Relaxed structures: I41/amd YSi2(101) on P63mc AlN(10-10)

2 cells of YSi2(101) on 4 of AlN(10-10), with [010] along [2-42-3]; the film is strained by +3.6% and −0.4% in the plane and −1.3% along its normal. The learned potential PET-MAD placed the film on the substrate, for up to three pairs of terminations. DFT then relaxed up to 6 Å on each side of the interface, with the rest of the substrate held and the rest of the film rigid, and the same atoms of each slab alone.

The interface (56 Al, 56 N, 32 Si and 16 Y atoms), relaxed in r2SCAN+rVV10:
160
Lattice="6.2031 4.9718 0 -6.2031 4.9718 0 0 0 46.08" pbc="T T F"
N -3.103 3.088 6.549
N -0.002 3.088 6.549
N 3.1 3.088 6.549
N -0.002 8.06 6.549
Al -3.104 4.838 6.745
Al -0.003 4.838 6.745
Al 3.099 4.838 6.745
Al -0.003 9.81 6.745
Al -1.552 2.504 7.315
Al 1.55 2.504 7.315
Al -1.552 7.476 7.315
Al 1.55 7.476 7.315
N -4.655 5.576 7.378
N -1.553 5.576 7.378
N 1.548 5.576 7.378
N 4.65 5.576 7.378
N -1.552 3.065 9.189
N 1.55 3.065 9.189
Al -4.654 4.949 9.225
Al -1.552 4.949 9.225
Al 1.55 4.949 9.225
Al 4.651 4.949 9.225
N -1.552 8.037 9.189
N 1.55 8.037 9.189
N -0.002 0.586 10.075
Al -3.103 2.49 10.071
Al -0.001 2.49 10.071
Al 3.1 2.489 10.071
N -3.103 5.558 10.075
N -0.002 5.558 10.075
N 3.1 5.558 10.075
Al -0.001 7.461 10.071
N -3.102 3.066 11.869
N 0 3.066 11.869
N 3.102 3.066 11.869
Al -3.102 4.963 11.869
Al 0 4.963 11.869
Al 3.102 4.963 11.869
N 0 8.038 11.869
Al 0 9.935 11.869
Al -1.551 2.478 12.765
Al 1.551 2.478 12.765
N -4.652 5.552 12.765
N -1.551 5.552 12.765
N 1.551 5.552 12.765
N 4.652 5.552 12.765
Al -1.551 7.449 12.765
Al 1.551 7.449 12.765
N -1.551 3.066 14.556
N 1.551 3.066 14.556
Al -4.652 4.963 14.556
Al -1.551 4.963 14.556
Al 1.551 4.963 14.556
Al 4.652 4.963 14.556
N -1.551 8.038 14.556
N 1.551 8.038 14.556
N 0 0.58 15.451
Al 0 2.478 15.451
N -3.102 5.552 15.451
N 0 5.552 15.451
N 3.102 5.552 15.451
Al -3.102 7.449 15.451
Al 0 7.449 15.451
Al 3.102 7.449 15.451
N -3.102 3.066 17.242
N 0 3.066 17.242
N 3.102 3.066 17.242
Al -3.102 4.963 17.242
Al 0 4.963 17.242
Al 3.102 4.963 17.242
N 0 8.038 17.242
Al 0 9.935 17.242
Al -1.551 2.478 18.137
Al 1.551 2.478 18.137
N -4.652 5.552 18.137
N -1.551 5.552 18.137
N 1.551 5.552 18.137
N 4.652 5.552 18.137
Al -1.551 7.449 18.137
Al 1.551 7.449 18.137
N -1.561 3.065 19.939
N 1.542 3.069 19.928
Al -4.65 4.962 19.921
Al -1.552 4.961 19.931
Al 1.548 4.967 19.941
Al 4.643 4.965 19.922
N -1.547 8.039 19.919
N 1.545 8.036 19.932
N -0.004 0.592 20.798
Al -0.008 2.491 20.833
N -3.104 5.549 20.823
N -0.006 5.542 20.844
N 3.104 5.557 20.843
Al -3.101 7.447 20.796
Al -0.003 7.434 20.823
Al 3.087 7.45 20.841
Al -0.003 9.912 22.547
N -3.129 3.077 22.643
N 3.112 3.079 22.559
Al -3.075 4.964 22.625
Al 3.102 4.962 22.641
N -0.02 8.033 22.609
N -0.013 3.088 22.65
Al -0.036 4.982 22.666
N -4.669 5.592 23.42
Al -1.577 2.526 23.527
Al 1.578 2.516 23.48
N 1.554 5.605 23.493
N 4.696 5.588 23.481
Al -1.577 7.392 23.491
N -1.581 5.511 23.569
Al 1.519 7.525 23.609
Si -4.845 5.042 25.129
Si 5.101 5.165 25.2
Si 1.289 5.359 25.296
Si 1.996 3.152 25.795
Si -1.8 8.039 25.815
Si -2.16 2.2 26.044
Y -1.702 5.155 26.045
Y 1.116 7.787 26.844
Y 0.373 1.968 27.784
Y 3.33 4.781 27.802
Si 0.422 5.188 28.237
Si -2.511 2.821 28.269
Si -4.003 4.644 28.905
Si -0.91 7.066 28.886
Si -3.238 6.863 29.243
Si -0.185 9.378 29.231
Si -1.574 1.341 29.914
Si 1.536 3.755 29.881
Y -1.446 4.497 30.545
Y 1.656 6.983 30.545
Y 1.023 1.164 31.482
Y 4.125 3.65 31.482
Si -1.963 1.911 32.13
Si 1.139 4.396 32.13
Si -3.386 3.775 32.745
Si -0.284 6.261 32.745
Si -2.606 6.009 33.048
Si 0.496 8.495 33.048
Si 2.175 2.898 33.664
Si 5.277 5.384 33.664
Y -0.81 3.647 34.312
Y 2.292 6.133 34.312
Y -4.499 5.245 35.206
Y -1.397 7.731 35.206
Si 1.749 3.564 35.846
Si 4.85 6.05 35.846
Si -2.719 2.925 36.611
Si 0.382 5.411 36.611
Si -1.939 5.157 36.886
Si 1.163 7.643 36.886
Si -3.379 7.075 37.331
Si -0.277 9.561 37.331
Y -0.07 2.631 38.017
Y 3.032 5.117 38.017
Y -4.044 4.696 38.893
Y -0.942 7.182 38.893
Si 2.458 2.581 39.574
Si 5.559 5.067 39.574

The strained slab of I41/amd YSi2(101) alone (32 Si and 16 Y atoms), relaxed in r2SCAN+rVV10:
48
Lattice="6.2031 4.9718 0 -6.2031 4.9718 0 0 0 28" pbc="T T F"
Si -4.859 5.71 6.887
Si -1.757 8.196 6.887
Si 2.128 2.964 7.072
Si 5.23 5.45 7.072
Si -2.395 2.295 7.66
Si 0.706 4.781 7.66
Y -2.183 5.312 8.288
Y 0.919 7.798 8.288
Y 0.203 2.193 9.39
Y 3.304 4.679 9.39
Si -2.708 2.731 9.953
Si 0.394 5.217 9.953
Si -4.094 4.623 10.457
Si -0.993 7.109 10.457
Si -3.347 6.848 10.831
Si -0.246 9.334 10.831
Si 1.467 3.779 11.518
Si 4.569 6.264 11.518
Y -1.536 4.504 12.146
Y 1.566 6.99 12.146
Y 0.933 1.171 13.082
Y 4.035 3.657 13.082
Si -2.053 1.918 13.731
Si 1.049 4.404 13.731
Si -3.476 3.782 14.345
Si -0.374 6.268 14.345
Si -2.696 6.016 14.648
Si 0.405 8.502 14.648
Si 2.085 2.906 15.264
Si 5.186 5.392 15.264
Y -0.9 3.654 15.912
Y 2.202 6.14 15.912
Y -4.589 5.252 16.807
Y -1.488 7.738 16.807
Si 1.659 3.572 17.447
Si 4.76 6.058 17.447
Si -2.809 2.932 18.211
Si 0.292 5.418 18.211
Si -2.029 5.165 18.487
Si 1.073 7.651 18.487
Si -3.469 7.082 18.931
Si -0.367 9.568 18.931
Y -0.16 2.639 19.618
Y 2.942 5.124 19.618
Y -4.134 4.703 20.493
Y -1.033 7.189 20.493
Si 2.368 2.588 21.174
Si 5.469 5.074 21.174

The interface (56 Al, 56 N, 32 Si and 16 Y atoms), relaxed in r2SCAN+rVV10:
160
Lattice="6.2031 4.9718 0 -6.2031 4.9718 0 0 0 46.08" pbc="T T F"
N -3.103 3.088 6.822
N -0.002 3.088 6.822
N 3.1 3.088 6.822
N -0.002 8.06 6.822
Al -3.104 4.838 7.018
Al -0.003 4.838 7.018
Al 3.099 4.838 7.018
Al -0.003 9.81 7.018
Al -1.552 2.504 7.588
Al 1.55 2.504 7.588
Al -1.552 7.476 7.588
Al 1.55 7.476 7.588
N -4.655 5.576 7.651
N -1.553 5.576 7.651
N 1.548 5.576 7.651
N 4.65 5.576 7.651
N -1.552 3.065 9.462
N 1.55 3.065 9.462
Al -4.654 4.949 9.498
Al -1.552 4.949 9.498
Al 1.55 4.949 9.498
Al 4.651 4.949 9.498
N -1.552 8.037 9.462
N 1.55 8.037 9.462
N -0.002 0.586 10.348
Al -3.103 2.49 10.344
Al -0.001 2.49 10.344
Al 3.1 2.489 10.344
N -3.103 5.558 10.348
N -0.002 5.558 10.348
N 3.1 5.558 10.348
Al -0.001 7.461 10.344
N -3.102 3.066 12.142
N 0 3.066 12.142
N 3.102 3.066 12.142
Al -3.102 4.963 12.142
Al 0 4.963 12.142
Al 3.102 4.963 12.142
N 0 8.038 12.142
Al 0 9.935 12.142
Al -1.551 2.478 13.038
Al 1.551 2.478 13.038
N -4.652 5.552 13.038
N -1.551 5.552 13.038
N 1.551 5.552 13.038
N 4.652 5.552 13.038
Al -1.551 7.449 13.038
Al 1.551 7.449 13.038
N -1.551 3.066 14.828
N 1.551 3.066 14.828
Al -4.652 4.963 14.828
Al -1.551 4.963 14.828
Al 1.551 4.963 14.828
Al 4.652 4.963 14.828
N -1.551 8.038 14.828
N 1.551 8.038 14.828
N 0 0.58 15.724
Al 0 2.478 15.724
N -3.102 5.552 15.724
N 0 5.552 15.724
N 3.102 5.552 15.724
Al -3.102 7.449 15.724
Al 0 7.449 15.724
Al 3.102 7.449 15.724
N -3.102 3.066 17.514
N 0 3.066 17.514
N 3.102 3.066 17.514
Al -3.102 4.963 17.514
Al 0 4.963 17.514
Al 3.102 4.963 17.514
N 0 8.038 17.514
Al 0 9.935 17.514
Al -1.551 2.478 18.41
Al 1.551 2.478 18.41
N -4.652 5.552 18.41
N -1.551 5.552 18.41
N 1.551 5.552 18.41
N 4.652 5.552 18.41
Al -1.551 7.449 18.41
Al 1.551 7.449 18.41
N -1.568 3.064 20.194
N 1.553 3.06 20.223
Al -4.648 4.971 20.21
Al -1.56 4.963 20.174
Al 1.564 4.965 20.202
Al 4.647 4.965 20.215
N -1.551 8.045 20.215
N 1.562 8.046 20.201
N -0.009 5.589 21.017
N -0.009 0.575 21.117
Al -0.03 2.464 21.069
N -3.082 5.547 21.084
N 3.107 5.538 21.135
Al -3.087 7.441 21.12
Al 3.095 7.433 21.114
Al 0.018 7.479 21.091
N -0.09 3.122 22.836
Al -0.052 5.014 22.761
N -3.126 3.035 22.914
Al -3.079 4.937 22.88
Al -6.132 4.989 22.94
N 0.063 8.069 22.915
N 3.128 3.083 22.96
Al 3.058 4.974 22.967
Al 1.454 2.491 23.631
N 1.453 5.5 23.717
N -4.573 5.632 23.682
N -1.533 5.569 23.785
Al -1.454 7.448 23.762
Al -1.586 2.558 23.878
N 4.651 5.592 23.859
Al 1.561 7.357 23.867
Y 0.192 4.782 25.63
Si 4.854 5.223 25.608
Y -3.225 6.215 25.698
Si 0.197 1.951 25.986
Si -2.906 3.423 26.167
Si -0.98 8.005 26.324
Si 1.351 7.168 26.648
Si 3.033 4.372 26.961
Si 1.279 2.754 27.802
Si -1.864 4.92 27.789
Y -1.864 1.807 28.374
Y -4.847 4.5 28.406
Y 0.789 5.241 29.279
Y -2.401 7.601 29.255
Si 0.75 2.023 29.939
Si -2.279 4.437 30
Si 5.599 5.05 30.49
Si 2.498 7.567 30.513
Si 3.283 5.324 30.863
Si 0.182 7.81 30.863
Si 1.861 3.463 31.479
Si -1.241 5.949 31.479
Y -1.124 2.714 32.127
Y -4.225 5.2 32.127
Y 1.345 6.047 33.063
Y -1.757 8.533 33.063
Si 1.46 2.814 33.712
Si -1.641 5.3 33.712
Si 0.037 0.95 34.327
Si -3.064 3.436 34.327
Si 3.919 6.173 34.629
Si 0.818 8.659 34.629
Si 2.517 4.318 35.185
Si -0.584 6.804 35.185
Y -0.521 3.518 35.885
Y -3.622 6.004 35.885
Y 5.109 4.41 36.869
Y 2.007 6.896 36.869
Si 2.103 3.692 37.369
Si -0.999 6.178 37.369
Si 0.638 1.744 38.21
Si -2.464 4.229 38.21
Si -1.696 1.988 38.661
Si -4.797 4.473 38.661
Si 3.09 4.981 39.097
Si -0.011 7.467 39.097
Y 0.233 4.526 39.35
Y -2.869 7.012 39.35

The strained slab of I41/amd YSi2(101) alone (32 Si and 16 Y atoms), relaxed in r2SCAN+rVV10:
48
Lattice="6.2031 4.9718 0 -6.2031 4.9718 0 0 0 26.88" pbc="T T F"
Y -0.032 4.268 6.646
Y -3.134 6.754 6.646
Si 0.227 1.336 6.908
Si -2.875 3.821 6.908
Si 5.007 4.35 7.382
Si 1.905 6.836 7.382
Si 2.661 4.585 7.785
Si -0.44 7.072 7.785
Si 1.234 2.675 8.641
Si -1.867 5.161 8.641
Y -1.792 1.932 9.188
Y -4.894 4.418 9.188
Y 0.712 5.264 10.134
Y -2.39 7.75 10.134
Si 0.795 2.002 10.821
Si -2.306 4.488 10.821
Si 5.584 5.095 11.362
Si 2.483 7.58 11.363
Si 3.263 5.363 11.706
Si 0.162 7.849 11.706
Si 1.841 3.502 12.322
Si -1.26 5.988 12.322
Y -1.143 2.753 12.97
Y -4.245 5.239 12.97
Y 4.427 3.6 13.906
Y 1.325 6.086 13.906
Si 1.441 2.853 14.555
Si -1.661 5.339 14.555
Si 0.018 0.989 15.169
Si -3.084 3.475 15.169
Si 3.899 6.212 15.472
Si 0.798 8.698 15.472
Si 2.498 4.357 16.028
Si -0.604 6.843 16.028
Y -0.541 3.557 16.727
Y -3.642 6.043 16.727
Y 5.089 4.449 17.712
Y 1.988 6.935 17.712
Si 2.083 3.731 18.211
Si -1.019 6.217 18.211
Si 0.618 1.783 19.052
Si -2.483 4.269 19.052
Si -1.716 2.027 19.504
Si -4.817 4.513 19.504
Si 3.07 5.02 19.94
Si -0.031 7.506 19.94
Y 0.213 4.566 20.193
Y -2.888 7.051 20.193

The interface (56 Al, 56 N, 32 Si and 16 Y atoms), relaxed in r2SCAN+rVV10:
160
Lattice="6.2031 4.9718 0 -6.2031 4.9718 0 0 0 46.08" pbc="T T F"
N -3.103 3.088 6.554
N -0.002 3.088 6.554
N 3.1 3.088 6.554
N -0.002 8.06 6.554
Al -3.104 4.838 6.75
Al -0.003 4.838 6.75
Al 3.099 4.838 6.75
Al -0.003 9.81 6.75
Al -1.552 2.504 7.32
Al 1.55 2.504 7.32
Al -1.552 7.476 7.32
Al 1.55 7.476 7.32
N -4.655 5.576 7.383
N -1.553 5.576 7.383
N 1.548 5.576 7.383
N 4.65 5.576 7.383
N -1.552 3.065 9.193
N 1.55 3.065 9.193
Al -4.654 4.949 9.229
Al -1.552 4.949 9.229
Al 1.55 4.949 9.229
Al 4.651 4.949 9.229
N -1.552 8.037 9.193
N 1.55 8.037 9.193
N -0.002 0.586 10.079
Al -3.103 2.49 10.076
Al -0.001 2.49 10.076
Al 3.1 2.489 10.076
N -3.103 5.558 10.079
N -0.002 5.558 10.079
N 3.1 5.558 10.079
Al -0.001 7.461 10.076
N -3.102 3.066 11.874
N 0 3.066 11.874
N 3.102 3.066 11.874
Al -3.102 4.963 11.874
Al 0 4.963 11.874
Al 3.102 4.963 11.874
N 0 8.038 11.874
Al 0 9.935 11.874
Al -1.551 2.478 12.769
Al 1.551 2.478 12.769
N -4.652 5.552 12.769
N -1.551 5.552 12.769
N 1.551 5.552 12.769
N 4.652 5.552 12.769
Al -1.551 7.449 12.769
Al 1.551 7.449 12.769
N -1.551 3.066 14.56
N 1.551 3.066 14.56
Al -4.652 4.963 14.56
Al -1.551 4.963 14.56
Al 1.551 4.963 14.56
Al 4.652 4.963 14.56
N -1.551 8.038 14.56
N 1.551 8.038 14.56
N 0 0.58 15.455
Al 0 2.478 15.455
N -3.102 5.552 15.455
N 0 5.552 15.455
N 3.102 5.552 15.455
Al -3.102 7.449 15.455
Al 0 7.449 15.455
Al 3.102 7.449 15.455
N -3.102 3.066 17.246
N 0 3.066 17.246
N 3.102 3.066 17.246
Al -3.102 4.963 17.246
Al 0 4.963 17.246
Al 3.102 4.963 17.246
N 0 8.038 17.246
Al 0 9.935 17.246
Al -1.551 2.478 18.141
Al 1.551 2.478 18.141
N -4.652 5.552 18.141
N -1.551 5.552 18.141
N 1.551 5.552 18.141
N 4.652 5.552 18.141
Al -1.551 7.449 18.141
Al 1.551 7.449 18.141
N -1.549 3.064 19.924
N 1.553 3.075 19.917
Al -4.66 4.962 19.933
Al -1.54 4.964 19.927
Al 1.543 4.973 19.941
Al 4.654 4.963 19.946
N -1.553 8.041 19.936
N 1.553 8.032 19.955
Al -3.082 2.473 20.829
Al 0.011 2.472 20.8
Al 3.092 2.489 20.823
N -3.098 5.566 20.783
N -0.008 5.55 20.848
N 3.101 5.553 20.843
Al -0.015 7.442 20.841
N -0.001 0.575 20.851
N -3.022 3.108 22.648
N 0.026 3.056 22.56
N 3.062 3.067 22.628
Al -3.087 5.018 22.559
Al 3.023 4.96 22.642
N -0.034 8.06 22.641
Al -6.148 4.963 22.675
Al -0.01 4.971 22.68
Al 1.572 7.532 23.431
Al -1.459 2.432 23.504
Al 1.537 2.391 23.536
N -4.581 5.492 23.53
N 4.616 5.526 23.524
N -1.578 5.578 23.534
N 1.529 5.675 23.491
Al -1.595 7.453 23.56
Si 4.483 4.733 25.137
Y -2.459 4.584 25.428
Si 0.142 2.986 25.498
Y 1.261 5.677 25.783
Y 0.468 0.39 26.89
Y 3.414 2.937 26.968
Si 3.813 6.06 27.148
Si 0.557 3.515 27.657
Si 2.291 7.839 27.688
Si -0.894 5.566 27.823
Si -3.179 5.123 28.299
Si -0.086 7.762 28.317
Si 4.619 4.64 28.952
Si 1.614 1.972 29.056
Y -1.5 2.892 29.625
Y 1.645 5.423 29.594
Y -5.145 4.44 30.536
Y -1.997 6.932 30.518
Si 1.154 2.765 31.185
Si 4.256 5.251 31.185
Si -0.269 4.629 31.8
Si 2.833 7.115 31.8
Si -2.59 4.377 32.103
Si 0.511 6.863 32.103
Si -4.012 6.239 32.719
Si -0.911 8.724 32.719
Y -0.794 2.015 33.367
Y 2.308 4.501 33.367
Y -4.528 3.655 34.303
Y -1.427 6.14 34.303
Si 1.784 1.907 34.927
Si 4.885 4.393 34.927
Si 0.373 3.785 35.583
Si 3.474 6.271 35.583
Si -1.957 3.54 35.907
Si 1.144 6.026 35.907
Si -3.365 5.428 36.492
Si -0.264 7.914 36.492
Y -0.075 1.043 37.073
Y 3.026 3.529 37.073
Y -0.751 5.252 38.144
Y 2.35 7.738 38.144
Si -3.667 5.85 38.771
Si -0.566 8.336 38.771
Si 1.107 2.767 39.272
Si 4.208 5.253 39.272
Si -1.19 2.471 39.624
Si 1.911 4.957 39.624

The strained slab of I41/amd YSi2(101) alone (32 Si and 16 Y atoms), relaxed in r2SCAN+rVV10:
48
Lattice="6.2031 4.9718 0 -6.2031 4.9718 0 0 0 28" pbc="T T F"
Si 0.949 2.976 6.842
Si 4.051 5.462 6.842
Y -1.836 3.326 7.463
Y 1.266 5.812 7.463
Y 0.319 0.527 8.437
Y 3.421 3.013 8.437
Si 0.55 3.489 9.078
Si 3.651 5.975 9.078
Si -0.884 5.426 9.359
Si 2.218 7.912 9.36
Si -3.193 5.163 9.778
Si -0.092 7.649 9.778
Si 1.623 2.05 10.581
Si 4.725 4.536 10.58
Y -1.475 2.891 11.191
Y 1.626 5.377 11.191
Y -5.085 4.397 12.029
Y -1.984 6.882 12.029
Si 1.157 2.769 12.737
Si 4.258 5.255 12.737
Si -0.266 4.634 13.351
Si 2.835 7.12 13.351
Si -2.588 4.382 13.654
Si 0.514 6.868 13.654
Si -4.01 6.243 14.27
Si -0.908 8.729 14.27
Y -0.791 2.02 14.918
Y 2.31 4.506 14.918
Y -4.526 3.659 15.855
Y -1.424 6.145 15.855
Si 1.786 1.912 16.478
Si 4.888 4.398 16.478
Si 0.375 3.79 17.134
Si 3.477 6.276 17.134
Si -1.955 3.545 17.458
Si 1.147 6.031 17.458
Si -3.363 5.433 18.043
Si -0.261 7.919 18.043
Y -0.073 1.048 18.624
Y 3.029 3.534 18.624
Y -0.749 5.257 19.695
Y 2.353 7.743 19.695
Si -3.665 5.855 20.322
Si -0.563 8.341 20.322
Si 1.109 2.772 20.823
Si 4.211 5.258 20.823
Si -1.188 2.476 21.175
Si 1.914 4.962 21.175
